Relaxed surfaces of Y3Ge7 (Cmmm)

Miller indices refer to the conventional cell with roughly a = 4.1 Å, b = 24.5 Å, c = 4.2 Å. A slab's termination, or an adsorbate's site, needn't be the most stable one. Unless it was free, the lattice is the bulk crystal's, which may come from another functional.

A (010) slab (7 Ge and 3 Y atoms), relaxed in RPBE with the first 4 atoms held:
10
Lattice="4.09 0 0 0 4.191 0 0 0 25.5916" pbc="T T F"
Y 0 0 6.703
Ge 2.045 2.096 7.077
Ge 0 2.096 8.932
Y 2.045 0 9.756
Ge 2.045 2.096 11.943
Ge 0 0 11.978
Y 2.045 0 14.18
Ge 0 2.096 15.026
Ge 0 0 16.907
Ge 2.045 2.096 16.963

A (010) slab with O added as an adsorbate (28 Ge, 1 O and 12 Y atoms), relaxed in RPBE with the first 24 atoms held:
41
Lattice="0 8.3821 0 -8.1799 -4.191 0 0 0 25.5916" pbc="T T F"
Ge -6.135 -2.096 6.081
Ge -4.09 0 6.14
Ge 0 0 6.14
Ge -6.135 2.096 6.081
Ge -2.045 2.096 6.081
Ge -4.09 4.191 6.14
Ge 0 4.191 6.14
Ge -2.045 6.287 6.081
Ge -4.09 -2.096 8.02
Ge -4.09 2.096 8.02
Ge 0 2.096 8.02
Ge 0 6.287 8.02
Y -6.135 0 8.86
Y -2.045 0 8.86
Y -6.135 4.191 8.86
Y -2.045 4.191 8.86
Ge -6.135 -2.096 11.089
Ge -4.09 0 11.07
Ge 0 0 11.07
Ge -6.135 2.096 11.089
Ge -2.045 2.096 11.089
Ge -4.09 4.191 11.07
Ge 0 4.191 11.07
Ge -2.045 6.287 11.089
Y -6.074 0.024 13.316
Y -2.106 0.024 13.316
Y -6.074 4.167 13.316
Y -2.106 4.167 13.316
Ge -4.09 -2.096 14.144
Ge -8.09 2.096 14.09
Ge -0.09 2.096 14.09
Ge -4.09 2.096 14.494
Ge -6.263 -2.096 15.752
Ge -1.917 6.287 15.752
Ge -6.089 2.096 16.173
Ge -2.091 2.096 16.173
Y 0 0 16.349
Y 0 4.191 16.349
Y -4.09 -0.345 16.801
Y -4.09 4.536 16.801
O -4.09 -2.096 17.941

A (010) slab (28 Ge and 12 Y atoms), relaxed in RPBE with the first 24 atoms held:
40
Lattice="0 8.3821 0 -8.1799 -4.191 0 0 0 25.5916" pbc="T T F"
Ge -6.135 -2.096 6.081
Ge -4.09 0 6.14
Ge 0 0 6.14
Ge -6.135 2.096 6.081
Ge -2.045 2.096 6.081
Ge -4.09 4.191 6.14
Ge 0 4.191 6.14
Ge -2.045 6.287 6.081
Ge -4.09 -2.096 8.02
Ge -4.09 2.096 8.02
Ge 0 2.096 8.02
Ge 0 6.287 8.02
Y -6.135 0 8.86
Y -2.045 0 8.86
Y -6.135 4.191 8.86
Y -2.045 4.191 8.86
Ge -6.135 -2.096 11.089
Ge -4.09 0 11.07
Ge 0 0 11.07
Ge -6.135 2.096 11.089
Ge -2.045 2.096 11.089
Ge -4.09 4.191 11.07
Ge 0 4.191 11.07
Ge -2.045 6.287 11.089
Y -6.136 0 13.277
Y -2.044 0 13.277
Y -6.136 4.191 13.277
Y -2.044 4.191 13.277
Ge -8.179 -2.096 14.12
Ge -4.09 -2.096 14.124
Ge -4.09 2.096 14.117
Ge -0.001 6.287 14.12
Ge -6.135 -2.096 15.977
Ge -6.135 2.096 15.976
Ge -2.045 2.096 15.976
Ge -2.045 6.287 15.977
Y -4.09 0.001 16.356
Y 0 0 16.355
Y -4.09 4.191 16.356
Y 0 4.191 16.355
